Relaxed crystal structures

LaGaSe2 (R-3m), relaxed in r2SCAN:
{"group": "R-3m", "cell": {"a": 4.368, "c": 21.568}, "sites": [["La", "3a", 0, 0, 0], ["Ga", "3b", 0, 0, 0.5], ["Se", "6c", 0, 0, 0.2562]]}
